Relaxed surfaces of CuTcO4 (Cmcm)

Miller indices refer to the conventional cell with roughly a = 5.8 Å, b = 8.3 Å, c = 6.5 Å. A slab's termination, or an adsorbate's site, needn't be the most stable one. Unless it was free, the lattice is the bulk crystal's, which may come from another functional.

A (112) slab with H2O added as an adsorbate (6 Cu, 2 H, 25 O and 6 Tc atoms), relaxed in r2SCAN with the first 24 atoms held:
39
Lattice="5.0714 0 0 -1.5741 11.5174 0 0 0 23.5489" pbc="T T F"
O 3.556 11.06 5.419
Tc 3.116 11.191 7.033
O 3.028 0.14 7.153
O 3.342 3.258 7.352
O 4.114 6.059 7.432
O 0.489 0.973 7.799
Cu 2.155 1.876 7.827
Cu 3.477 7.771 7.928
O 3.358 9.654 7.87
Tc 4.153 4.516 8.249
O 0.708 4.051 8.616
O 1.726 7.175 8.64
O 3.32 4.731 9.755
O 2.405 1.912 9.894
O -0.64 7.957 9.969
O -0.004 10.707 10.071
Tc 1.015 7.423 10.198
Cu 1.749 3.935 10.524
Cu 3.497 9.694 10.524
Tc 2.483 0.448 10.851
O 1.927 8.681 10.978
O 2.563 11.43 11.08
O 1.092 5.958 11.155
O 0.177 3.139 11.294
O 1.738 0.646 12.431
O 2.818 3.952 12.472
O -0.931 9.53 12.732
Tc 4.442 3.416 12.81
O 3.266 6.799 13.049
Cu 0.05 0.034 13.092
Cu 1.623 5.84 13.18
O 4.444 1.89 13.617
O 0.265 4.618 13.704
Tc -0.912 8.109 13.763
O 0.712 7.557 13.971
H 1.207 11.124 13.958
O 2.072 10.92 14.339
H 2.074 10.006 14.658
O 3.456 8.546 15.245

A (112) slab with NH3 added as an adsorbate (6 Cu, 3 H, 1 N, 24 O and 6 Tc atoms), relaxed in r2SCAN with the first 24 atoms held:
40
Lattice="5.0714 0 0 -1.5741 11.5174 0 0 0 23.5489" pbc="T T F"
O 3.556 11.06 5.419
Tc 3.116 11.191 7.033
O 3.028 0.14 7.153
O 3.342 3.258 7.352
O 4.114 6.059 7.432
O 0.489 0.973 7.799
Cu 2.155 1.876 7.827
Cu 3.477 7.771 7.928
O 3.358 9.654 7.87
Tc 4.153 4.516 8.249
O 0.708 4.051 8.616
O 1.726 7.175 8.64
O 3.32 4.731 9.755
O 2.405 1.912 9.894
O -0.64 7.957 9.969
O -0.004 10.707 10.071
Tc 1.015 7.423 10.198
Cu 1.749 3.935 10.524
Cu 3.497 9.694 10.524
Tc 2.483 0.448 10.851
O 1.927 8.681 10.978
O 2.563 11.43 11.08
O 1.092 5.958 11.155
O 0.177 3.139 11.294
O 1.712 0.665 12.412
O 2.834 3.997 12.493
O -0.785 9.448 12.723
Tc 4.458 3.434 12.819
O 3.395 6.747 13.047
Cu 0.073 0.02 13.105
Cu 1.748 5.768 13.168
H 1.408 10.341 13.638
O 4.436 1.93 13.664
O 0.314 4.614 13.704
Tc -0.754 8.036 13.757
O 0.873 7.474 13.926
N 2.105 10.791 14.226
H 3.211 0.032 14.708
H 2.415 10.1 14.907
O 3.68 8.472 15.272

A (112) slab (6 Cu, 24 O and 6 Tc atoms), relaxed in r2SCAN with the first 24 atoms held:
36
Lattice="5.0714 0 0 -1.5741 11.5174 0 0 0 23.5489" pbc="T T F"
O 3.556 11.06 5.419
Tc 3.116 11.191 7.033
O 3.028 0.14 7.153
O 3.342 3.258 7.352
O 4.114 6.059 7.432
O 0.489 0.973 7.799
Cu 2.155 1.876 7.827
Cu 3.477 7.771 7.928
O 3.358 9.654 7.87
Tc 4.153 4.516 8.249
O 0.708 4.051 8.616
O 1.726 7.175 8.64
O 3.32 4.731 9.755
O 2.405 1.912 9.894
O -0.64 7.957 9.969
O -0.004 10.707 10.071
Tc 1.015 7.423 10.198
Cu 1.749 3.935 10.524
Cu 3.497 9.694 10.524
Tc 2.483 0.448 10.851
O 1.927 8.681 10.978
O 2.563 11.43 11.08
O 1.092 5.958 11.155
O 0.177 3.139 11.294
O 1.773 0.697 12.41
O 2.792 3.822 12.438
Tc 4.418 3.352 12.801
Cu 0.025 0.095 13.114
Cu 1.355 5.984 13.223
O 3.019 6.894 13.24
O 3.652 9.728 13.162
O 4.455 1.805 13.612
O 0.162 4.607 13.701
O 0.48 7.722 13.891
Tc 3.89 8.194 14.006
O 3.442 8.332 15.618

A (112) slab (6 Cu, 24 O and 6 Tc atoms), relaxed in HSE06+D4 with the first 24 atoms held:
36
Lattice="5.0714 0 0 -1.5741 11.5174 0 0 0 23.5489" pbc="T T F"
O 3.556 11.06 5.419
Tc 3.116 11.191 7.033
O 3.028 0.14 7.153
O 3.342 3.258 7.352
O 4.114 6.059 7.432
O 0.489 0.973 7.799
Cu 2.155 1.876 7.827
Cu 3.477 7.771 7.928
O 3.358 9.654 7.87
Tc 4.153 4.516 8.249
O 0.708 4.051 8.616
O 1.726 7.175 8.64
O 3.32 4.731 9.755
O 2.405 1.912 9.894
O -0.64 7.957 9.969
O -0.004 10.707 10.071
Tc 1.015 7.423 10.198
Cu 1.749 3.935 10.524
Cu 3.497 9.694 10.524
Tc 2.483 0.448 10.851
O 1.927 8.681 10.978
O 2.563 11.43 11.08
O 1.092 5.958 11.155
O 0.177 3.139 11.294
O 1.819 0.724 12.382
O 2.887 3.814 12.539
Tc 4.496 3.345 12.815
O 3.171 6.903 13.198
O 3.714 9.702 13.209
Cu 0.008 0.062 13.269
Cu 1.525 5.917 13.251
O 4.53 1.841 13.649
O 0.245 4.563 13.702
O 0.586 7.794 13.873
Tc -1.066 8.176 13.991
O 3.562 8.252 15.591

A (112) slab with H2O added as an adsorbate (6 Cu, 2 H, 25 O and 6 Tc atoms), relaxed in HSE06+D4 with the first 24 atoms held:
39
Lattice="5.0714 0 0 -1.5741 11.5174 0 0 0 23.5489" pbc="T T F"
O 3.556 11.06 5.419
Tc 3.116 11.191 7.033
O 3.028 0.14 7.153
O 3.342 3.258 7.352
O 4.114 6.059 7.432
O 0.489 0.973 7.799
Cu 2.155 1.876 7.827
Cu 3.477 7.771 7.928
O 3.358 9.654 7.87
Tc 4.153 4.516 8.249
O 0.708 4.051 8.616
O 1.726 7.175 8.64
O 3.32 4.731 9.755
O 2.405 1.912 9.894
O -0.64 7.957 9.969
O -0.004 10.707 10.071
Tc 1.015 7.423 10.198
Cu 1.749 3.935 10.524
Cu 3.497 9.694 10.524
Tc 2.483 0.448 10.851
O 1.927 8.681 10.978
O 2.563 11.43 11.08
O 1.092 5.958 11.155
O 0.177 3.139 11.294
O 1.771 0.678 12.394
O 2.894 3.932 12.543
Tc 4.503 3.42 12.814
O -0.736 9.486 12.791
O 3.382 6.841 13.023
Cu 0.075 0.036 13.146
Cu 1.747 5.813 13.212
O 4.502 1.949 13.66
O 0.301 4.606 13.694
Tc -0.815 8.093 13.799
H 1.235 10.823 13.96
O 0.761 7.538 14.103
O 2.104 10.828 14.369
H 2.26 9.963 14.775
O 3.493 8.538 15.233

A (112) slab with NH3 added as an adsorbate (6 Cu, 3 H, 1 N, 24 O and 6 Tc atoms), relaxed in HSE06+D4 with the first 24 atoms held:
40
Lattice="5.0714 0 0 -1.5741 11.5174 0 0 0 23.5489" pbc="T T F"
O 3.556 11.06 5.419
Tc 3.116 11.191 7.033
O 3.028 0.14 7.153
O 3.342 3.258 7.352
O 4.114 6.059 7.432
O 0.489 0.973 7.799
Cu 2.155 1.876 7.827
Cu 3.477 7.771 7.928
O 3.358 9.654 7.87
Tc 4.153 4.516 8.249
O 0.708 4.051 8.616
O 1.726 7.175 8.64
O 3.32 4.731 9.755
O 2.405 1.912 9.894
O -0.64 7.957 9.969
O -0.004 10.707 10.071
Tc 1.015 7.423 10.198
Cu 1.749 3.935 10.524
Cu 3.497 9.694 10.524
Tc 2.483 0.448 10.851
O 1.927 8.681 10.978
O 2.563 11.43 11.08
O 1.092 5.958 11.155
O 0.177 3.139 11.294
O 1.754 0.69 12.386
O 2.91 3.979 12.553
Tc 4.518 3.446 12.819
O -0.605 9.424 12.784
O 3.505 6.806 13.048
Cu 1.843 5.787 13.199
Cu -1.449 11.51 13.158
O 4.494 2.001 13.704
O 0.34 4.619 13.686
H 1.408 10.412 13.7
Tc -0.661 8.043 13.806
O 0.926 7.485 14.064
N 2.144 10.803 14.279
H 3.309 0.047 14.803
H 2.438 10.077 14.926
O 3.713 8.488 15.271
